Relaxed structures from a DFT study of Pt on Si's site at the 30° Shockley partial in Si (Fd-3m)

They can include metastable forms and reference structures, such as a clean host or a free molecule. Learned potentials proposed many of the starting structures, and made any amorphous part.

The defect in the perfect supercell (PtSi575, charge +2), relaxed in r2SCAN:
576
Lattice="20.0042 -18.8602 0 20.0042 18.8602 0 0 0 15.3993" pbc="T T T"
Si 20.005 -16.501 0
Si 22.229 -15.716 0
Si 15.56 -13.357 -0.001
Si 22.226 -13.359 0
Si 17.783 -12.573 0
Si 24.451 -12.574 0
Si 11.114 -10.215 -0.001
Si 17.782 -10.215 -0.001
Si 24.446 -10.217 -0.001
Si 13.337 -9.431 0
Si 20.005 -9.429 0
Si 26.674 -9.432 0.002
Si 13.336 -7.072 0
Si 20.004 -7.072 0
Si 8.891 -6.288 0
Si 15.559 -6.287 0
Si 22.227 -6.284 0
Si 28.908 -6.273 0.011
Si 8.891 -3.93 0
Si 15.558 -3.929 0
Si 22.224 -3.928 0
Si 35.568 -3.921 0.009
Si 31.108 -3.151 0.014
Si 4.447 -3.144 0
Si 11.113 -3.145 0
Si 17.78 -3.143 0
Si 24.445 -3.14 0
Si 4.446 -0.786 0
Si 11.113 -0.787 0
Si 17.781 -0.786 0
Si 24.446 -0.783 0
Si 37.788 -0.782 0.002
Si 0.004 0.002 0
Si 6.668 -0.002 0
Si 13.335 -0.003 0
Si 20.003 0 0
Si 26.668 0.004 0.001
Si 33.343 0.001 0.003
Si 6.667 2.356 0
Si 13.336 2.356 0
Si 20.004 2.357 0.001
Si 26.671 2.361 0
Si 33.342 2.363 -0.001
Si 8.89 3.138 0
Si 15.558 3.139 0.001
Si 22.226 3.144 0
Si 28.893 3.143 0
Si 35.565 3.144 0
Si 8.888 5.497 0.002
Si 15.562 5.497 0.002
Si 22.228 5.501 0.001
Si 28.895 5.502 -0.001
Si 11.112 6.275 0.001
Si 17.784 6.282 0.001
Si 24.45 6.287 0
Si 31.118 6.287 0
Si 11.108 8.636 0.009
Si 17.788 8.639 0.001
Si 24.451 8.644 0.001
Si 20.009 9.429 0.001
Si 26.673 9.429 0
Si 20.007 11.786 0.002
Si 26.672 11.787 0
Si 22.23 12.574 0.001
Si 22.228 14.931 0.001
Si 17.791 15.722 0.001
Si 18.895 -15.715 1.925
Si 18.894 -13.358 1.925
Si 25.559 -13.362 1.926
Si 14.449 -12.573 1.924
Si 21.117 -12.573 1.925
Si 14.448 -10.215 1.924
Si 21.115 -10.216 1.924
Si 27.779 -10.222 1.928
Si 10.003 -9.431 1.925
Si 16.671 -9.43 1.924
Si 23.339 -9.43 1.925
Si 10.002 -7.073 1.925
Si 16.671 -7.072 1.924
Si 23.343 -7.074 1.92
Si 30.004 -7.081 1.931
Si 12.225 -6.288 1.925
Si 18.893 -6.285 1.925
Si 25.569 -6.282 1.926
Si 32.214 -6.275 1.919
Si 5.557 -3.93 1.925
Si 12.224 -3.93 1.925
Si 18.892 -3.928 1.925
Si 25.558 -3.927 1.924
Si 32.236 -3.922 1.931
Si 7.78 -3.145 1.925
Si 14.447 -3.145 1.925
Si 21.114 -3.142 1.925
Si 27.777 -3.139 1.93
Si 34.456 -3.136 1.93
Si 1.112 -0.785 1.925
Si 7.779 -0.787 1.925
Si 14.447 -0.787 1.925
Si 21.114 -0.785 1.925
Si 27.782 -0.782 1.924
Si 34.456 -0.779 1.929
Si 3.335 0 1.925
Si 10.002 -0.003 1.925
Si 16.669 -0.001 1.926
Si 23.336 0.002 1.925
Si 30.005 -0.004 1.927
Si 36.679 0.004 1.926
Si 3.333 2.357 1.925
Si 10.001 2.355 1.926
Si 16.67 2.357 1.926
Si 23.337 2.359 1.925
Si 30.009 2.358 1.921
Si 36.677 2.361 1.926
Si 5.556 3.141 1.925
Si 12.224 3.138 1.925
Si 18.892 3.142 1.926
Si 25.559 3.145 1.925
Si 32.23 3.144 1.925
Si 12.224 5.496 1.927
Si 18.895 5.499 1.926
Si 25.561 5.502 1.925
Si 32.23 5.503 1.924
Si 7.777 6.282 1.926
Si 14.442 6.285 1.918
Si 21.116 6.286 1.926
Si 27.784 6.286 1.925
Si 14.452 8.65 1.933
Si 21.118 8.643 1.926
Si 27.784 8.644 1.925
Si 9.997 9.424 1.93
Si 16.672 9.428 1.921
Si 23.339 9.43 1.926
Si 16.666 11.781 1.933
Si 23.338 11.787 1.926
Si 18.891 12.578 1.919
Si 25.562 12.573 1.925
Si 18.895 14.933 1.927
Si 21.119 15.719 1.925
Si 20.005 -16.501 3.85
Si 22.228 -15.717 3.85
Si 15.56 -13.357 3.849
Si 22.226 -13.36 3.85
Si 17.783 -12.572 3.849
Si 24.448 -12.575 3.85
Si 11.115 -10.215 3.849
Si 17.782 -10.215 3.849
Si 13.337 -9.43 3.849
Si 20.005 -9.429 3.849
Si 13.337 -7.072 3.85
Si 20.007 -7.073 3.847
Si 15.56 -6.287 3.85
Si 22.231 -6.285 3.848
Si 8.89 -3.93 3.85
Si 15.558 -3.929 3.85
Si 22.226 -3.929 3.849
Si 28.895 -3.929 3.849
Si 4.447 -3.144 3.85
Si 11.113 -3.145 3.85
Si 4.445 -0.787 3.85
Si 11.113 -0.787 3.85
Si 24.449 -0.785 3.849
Si 6.668 -0.002 3.85
Si 13.335 -0.003 3.85
Si 6.667 2.355 3.85
Si 26.672 2.359 3.849
Si 15.555 3.144 3.848
Si 28.895 3.141 3.848
Si 35.565 3.146 3.85
Si 15.557 5.505 3.85
Si 28.897 5.5 3.848
Si 17.78 6.286 3.849
Si 31.119 6.287 3.849
Si 13.33 9.429 3.85
Si 20.004 9.431 3.849
Si 19.999 11.786 3.85
Si 22.224 12.575 3.848
Si 24.447 -10.218 3.85
Si 26.669 -9.432 3.851
Si 26.672 -7.076 3.85
Si 8.89 -6.288 3.85
Si 28.891 -6.284 3.853
Si 35.568 -3.924 3.853
Si 17.78 -3.142 3.85
Si 24.448 -3.141 3.85
Si 31.115 -3.139 3.854
Si 17.78 -0.784 3.851
Si 31.121 -0.782 3.851
Si 37.789 -0.782 3.851
Si 0.003 0.002 3.85
Si 20.003 0.001 3.85
Si 26.67 0.002 3.85
Si 33.342 0.005 3.851
Si 13.335 2.355 3.85
Si 20.004 2.358 3.851
Si 33.343 2.362 3.85
Si 8.889 3.139 3.85
Si 22.226 3.144 3.85
Si 8.888 5.496 3.851
Si 22.227 5.501 3.851
Si 11.111 6.281 3.851
Si 24.449 6.287 3.85
Si 11.11 8.638 3.852
Si 17.783 8.643 3.852
Si 24.45 8.644 3.851
Si 26.673 9.429 3.85
Si 13.345 11.781 3.852
Si 26.671 11.786 3.851
Si 15.558 12.58 3.85
Si 22.227 14.931 3.85
Si 17.786 15.721 3.851
Si 18.895 -15.715 5.774
Si 18.893 -13.358 5.774
Si 25.559 -13.362 5.774
Si 14.449 -12.572 5.774
Si 21.116 -12.573 5.774
Si 14.449 -10.214 5.774
Si 21.115 -10.216 5.774
Si 27.781 -10.22 5.774
Si 10.003 -9.431 5.774
Si 16.672 -9.429 5.774
Si 23.337 -9.431 5.774
Si 10.002 -7.073 5.775
Si 16.674 -7.072 5.774
Si 23.338 -7.074 5.774
Si 30.006 -7.077 5.774
Si 12.225 -6.287 5.774
Si 18.898 -6.286 5.774
Si 25.559 -6.285 5.774
Si 32.22 -6.279 5.776
Si 5.556 -3.93 5.775
Si 12.224 -3.93 5.774
Si 18.893 -3.929 5.774
Si 25.56 -3.929 5.774
Si 32.233 -3.926 5.774
Si 7.779 -3.145 5.775
Si 14.447 -3.144 5.774
Si 21.115 -3.143 5.774
Si 27.781 -3.141 5.774
Si 34.453 -3.138 5.775
Si 1.113 -0.785 5.775
Si 7.778 -0.788 5.775
Si 14.447 -0.786 5.775
Si 21.115 -0.785 5.774
Si 27.784 -0.784 5.774
Si 34.455 -0.781 5.775
Si 3.335 0 5.775
Si 10.001 -0.003 5.775
Si 16.667 0.003 5.775
Si 23.337 0.001 5.774
Si 30.005 0.003 5.774
Si 36.677 0.004 5.775
Si 3.334 2.357 5.774
Si 10 2.354 5.775
Si 16.668 2.363 5.775
Si 23.338 2.358 5.774
Si 30.009 2.36 5.774
Si 36.676 2.361 5.774
Si 5.556 3.141 5.774
Si 12.223 3.139 5.775
Si 18.891 3.144 5.775
Si 25.561 3.144 5.774
Si 32.23 3.146 5.774
Si 12.223 5.497 5.775
Si 18.892 5.501 5.775
Si 25.562 5.501 5.774
Si 32.231 5.503 5.774
Si 7.777 6.283 5.774
Si 14.443 6.286 5.775
Si 21.114 6.287 5.775
Si 27.785 6.283 5.774
Si 14.449 8.643 5.776
Si 21.115 8.644 5.775
Si 27.786 8.642 5.774
Si 9.998 9.427 5.774
Si 16.668 9.431 5.775
Si 23.337 9.43 5.775
Si 16.672 11.786 5.776
Si 23.331 11.787 5.775
Si 18.892 12.577 5.775
Si 25.557 12.573 5.775
Si 18.896 14.934 5.775
Si 21.118 15.719 5.775
Si 20.005 -16.501 7.699
Si 22.228 -15.717 7.699
Si 15.56 -13.357 7.699
Si 22.226 -13.36 7.699
Si 17.783 -12.572 7.699
Si 24.448 -12.575 7.699
Si 11.115 -10.215 7.699
Si 17.782 -10.215 7.699
Si 24.447 -10.218 7.698
Si 13.337 -9.43 7.699
Si 20.006 -9.429 7.699
Si 26.669 -9.432 7.697
Si 13.337 -7.072 7.699
Si 20.007 -7.072 7.701
Si 26.67 -7.076 7.698
Si 8.89 -6.287 7.699
Si 15.561 -6.287 7.699
Si 22.231 -6.285 7.7
Si 28.889 -6.284 7.692
Si 8.89 -3.93 7.7
Si 15.558 -3.929 7.699
Si 22.226 -3.929 7.699
Si 28.895 -3.928 7.699
Si 35.568 -3.924 7.697
Si 4.446 -3.144 7.7
Si 11.113 -3.145 7.7
Si 17.78 -3.143 7.698
Si 24.447 -3.141 7.697
Si 31.114 -3.138 7.693
Si 4.445 -0.787 7.7
Si 11.113 -0.787 7.7
Si 17.781 -0.784 7.699
Si 24.449 -0.784 7.699
Si 31.12 -0.782 7.698
Si 37.789 -0.783 7.699
Si 0.003 0.002 7.699
Si 6.668 -0.002 7.699
Si 13.335 -0.002 7.7
Si 20.003 0 7.699
Si 26.67 0.003 7.697
Si 33.342 0.005 7.697
Si 6.667 2.355 7.699
Si 13.335 2.356 7.7
Si 20.004 2.358 7.699
Si 26.672 2.36 7.699
Si 33.343 2.362 7.698
Si 8.889 3.14 7.699
Si 15.555 3.145 7.702
Si 22.226 3.144 7.699
Si 28.895 3.141 7.7
Si 35.565 3.147 7.699
Si 8.888 5.497 7.699
Si 15.557 5.506 7.701
Si 22.227 5.501 7.699
Si 28.898 5.5 7.701
Si 11.11 6.281 7.699
Si 17.78 6.286 7.701
Si 24.45 6.287 7.699
Si 31.119 6.287 7.699
Si 11.11 8.638 7.696
Si 17.782 8.643 7.699
Si 24.45 8.644 7.699
Si 13.329 9.429 7.701
Si 20.004 9.431 7.701
Si 26.673 9.429 7.699
Si 13.344 11.782 7.702
Si 19.997 11.787 7.702
Si 26.671 11.786 7.699
Si 15.557 12.58 7.701
Si 22.223 12.575 7.703
Si 22.227 14.931 7.7
Si 17.785 15.721 7.699
Si 18.895 -15.715 9.624
Si 18.894 -13.358 9.624
Si 25.558 -13.362 9.623
Si 14.449 -12.573 9.624
Si 21.117 -12.573 9.624
Si 14.448 -10.215 9.624
Si 21.115 -10.216 9.624
Si 27.779 -10.222 9.62
Si 10.003 -9.43 9.624
Si 16.671 -9.43 9.624
Si 23.339 -9.43 9.623
Si 10.002 -7.073 9.624
Si 16.671 -7.072 9.624
Si 23.341 -7.074 9.628
Si 30.001 -7.081 9.616
Si 12.225 -6.287 9.624
Si 18.893 -6.285 9.624
Si 25.567 -6.282 9.621
Si 32.21 -6.274 9.631
Si 5.557 -3.93 9.624
Si 12.224 -3.93 9.624
Si 18.892 -3.928 9.624
Si 25.557 -3.927 9.624
Si 32.235 -3.92 9.617
Si 7.78 -3.144 9.625
Si 14.447 -3.144 9.624
Si 21.114 -3.142 9.623
Si 27.777 -3.137 9.617
Si 34.456 -3.136 9.619
Si 1.112 -0.785 9.624
Si 7.779 -0.787 9.624
Si 14.447 -0.786 9.624
Si 21.114 -0.785 9.624
Si 27.782 -0.781 9.624
Si 34.456 -0.779 9.621
Si 3.335 0 9.624
Si 10.002 -0.002 9.624
Si 16.669 -0.001 9.624
Si 23.336 0.002 9.623
Si 30.005 -0.005 9.622
Si 36.679 0.004 9.623
Si 3.333 2.357 9.624
Si 10.001 2.356 9.624
Si 16.67 2.357 9.624
Si 23.338 2.359 9.624
Si 30.009 2.358 9.628
Si 36.677 2.361 9.623
Si 5.556 3.141 9.624
Si 12.224 3.138 9.625
Si 18.892 3.142 9.624
Si 25.559 3.145 9.623
Si 32.23 3.144 9.623
Si 12.223 5.497 9.622
Si 18.895 5.499 9.624
Si 25.561 5.502 9.624
Si 32.23 5.503 9.624
Si 7.777 6.282 9.623
Si 14.442 6.285 9.632
Si 21.117 6.286 9.624
Si 27.784 6.286 9.623
Si 14.451 8.649 9.62
Si 21.118 8.643 9.624
Si 27.785 8.644 9.624
Si 9.996 9.424 9.618
Si 16.671 9.429 9.629
Si 23.34 9.43 9.624
Si 16.662 11.782 9.622
Si 23.338 11.787 9.624
Si 18.889 12.578 9.633
Si 25.561 12.573 9.624
Si 18.895 14.933 9.623
Si 21.119 15.718 9.625
Si 20.005 -16.501 11.549
Si 22.229 -15.716 11.549
Si 15.56 -13.357 11.549
Si 22.227 -13.359 11.549
Si 17.783 -12.573 11.549
Si 24.451 -12.574 11.548
Si 11.114 -10.215 11.549
Si 17.782 -10.215 11.549
Si 24.446 -10.218 11.549
Si 13.337 -9.43 11.549
Si 20.005 -9.429 11.549
Si 26.674 -9.432 11.546
Si 13.336 -7.072 11.549
Si 20.004 -7.072 11.549
Si 8.891 -6.287 11.549
Si 15.559 -6.287 11.549
Si 22.227 -6.285 11.548
Si 28.903 -6.273 11.534
Si 8.891 -3.93 11.549
Si 15.558 -3.929 11.549
Si 22.224 -3.928 11.549
Si 28.883 -3.919 11.55
Si 35.568 -3.92 11.542
Si 31.107 -3.152 11.534
Si 4.447 -3.144 11.55
Si 11.113 -3.145 11.549
Si 17.78 -3.143 11.549
Si 24.445 -3.14 11.547
Si 4.445 -0.786 11.549
Si 11.113 -0.787 11.549
Si 17.781 -0.785 11.549
Si 24.447 -0.783 11.548
Si 37.788 -0.782 11.548
Si 0.004 0.002 11.549
Si 6.668 -0.002 11.549
Si 13.335 -0.003 11.55
Si 20.003 0 11.549
Si 26.668 0.004 11.547
Si 33.343 0.001 11.546
Si 6.667 2.356 11.549
Si 13.336 2.356 11.549
Si 20.004 2.357 11.549
Si 26.67 2.361 11.549
Si 33.342 2.364 11.549
Si 8.89 3.138 11.549
Si 15.558 3.139 11.549
Si 22.226 3.144 11.549
Si 28.894 3.143 11.548
Si 35.565 3.144 11.548
Si 8.887 5.497 11.547
Si 15.562 5.497 11.549
Si 22.228 5.501 11.549
Si 28.895 5.502 11.549
Si 11.111 6.274 11.549
Si 17.784 6.283 11.549
Si 24.45 6.287 11.549
Si 31.118 6.287 11.549
Si 11.107 8.635 11.54
Si 17.788 8.639 11.549
Si 24.451 8.644 11.549
Si 20.009 9.429 11.549
Si 26.673 9.43 11.549
Si 20.007 11.785 11.549
Si 26.672 11.787 11.549
Si 22.23 12.574 11.549
Si 22.228 14.931 11.549
Si 17.79 15.722 11.549
Si 26.668 -7.078 11.556
Si 31.122 -0.776 11.557
Si 13.327 9.415 11.567
Si 13.334 11.781 11.559
Si 15.562 12.586 11.571
Si 18.894 -15.719 13.474
Si 18.891 -13.36 13.474
Si 25.561 -13.355 13.474
Si 14.449 -12.573 13.474
Si 21.116 -12.575 13.474
Si 14.448 -10.215 13.474
Si 21.113 -10.217 13.474
Si 27.776 -10.211 13.474
Si 10.002 -9.431 13.474
Si 16.671 -9.43 13.474
Si 23.338 -9.43 13.474
Si 10.002 -7.073 13.474
Si 16.67 -7.072 13.474
Si 23.335 -7.074 13.474
Si 30.006 -7.075 13.469
Si 12.225 -6.288 13.474
Si 18.893 -6.286 13.474
Si 25.56 -6.282 13.474
Pt 32.227 -6.275 13.482
Si 5.557 -3.93 13.474
Si 12.224 -3.93 13.474
Si 18.891 -3.928 13.474
Si 25.553 -3.925 13.473
Si 32.226 -3.912 13.473
Si 34.467 -3.153 13.475
Si 7.78 -3.145 13.474
Si 14.447 -3.145 13.474
Si 21.113 -3.142 13.474
Si 27.774 -3.136 13.473
Si 1.113 -0.783 13.474
Si 7.779 -0.787 13.474
Si 14.447 -0.787 13.474
Si 21.114 -0.785 13.474
Si 27.777 -0.78 13.474
Si 34.445 -0.776 13.474
Si 3.338 0.001 13.474
Si 10.002 -0.003 13.474
Si 16.669 -0.001 13.474
Si 23.336 0.002 13.474
Si 30.001 0.001 13.474
Si 36.679 -0.005 13.475
Si 3.335 2.36 13.474
Si 10.001 2.356 13.474
Si 16.671 2.357 13.475
Si 23.337 2.359 13.474
Si 30.006 2.363 13.474
Si 36.671 2.358 13.474
Si 5.561 3.144 13.474
Si 12.224 3.138 13.475
Si 18.893 3.141 13.474
Si 25.559 3.145 13.474
Si 32.229 3.143 13.474
Si 12.225 5.499 13.475
Si 18.895 5.498 13.475
Si 25.561 5.502 13.474
Si 32.23 5.503 13.474
Si 7.787 6.284 13.474
Si 14.449 6.274 13.475
Si 21.117 6.286 13.475
Si 27.784 6.286 13.474
Si 14.461 8.633 13.475
Si 21.119 8.642 13.475
Si 27.784 8.644 13.474
Si 10.02 9.418 13.474
Si 16.679 9.423 13.475
Si 23.34 9.43 13.474
Si 16.683 11.779 13.476
Si 23.339 11.787 13.475
Si 18.904 12.576 13.475
Si 25.562 12.573 13.474
Si 18.895 14.932 13.475
Si 21.12 15.719 13.474
Si 26.671 -7.078 15.39
Si 28.885 -3.92 15.397
Si 31.122 -0.775 15.393
Si 13.328 9.414 15.383
Si 13.345 11.779 15.398
Si 15.569 12.586 15.384
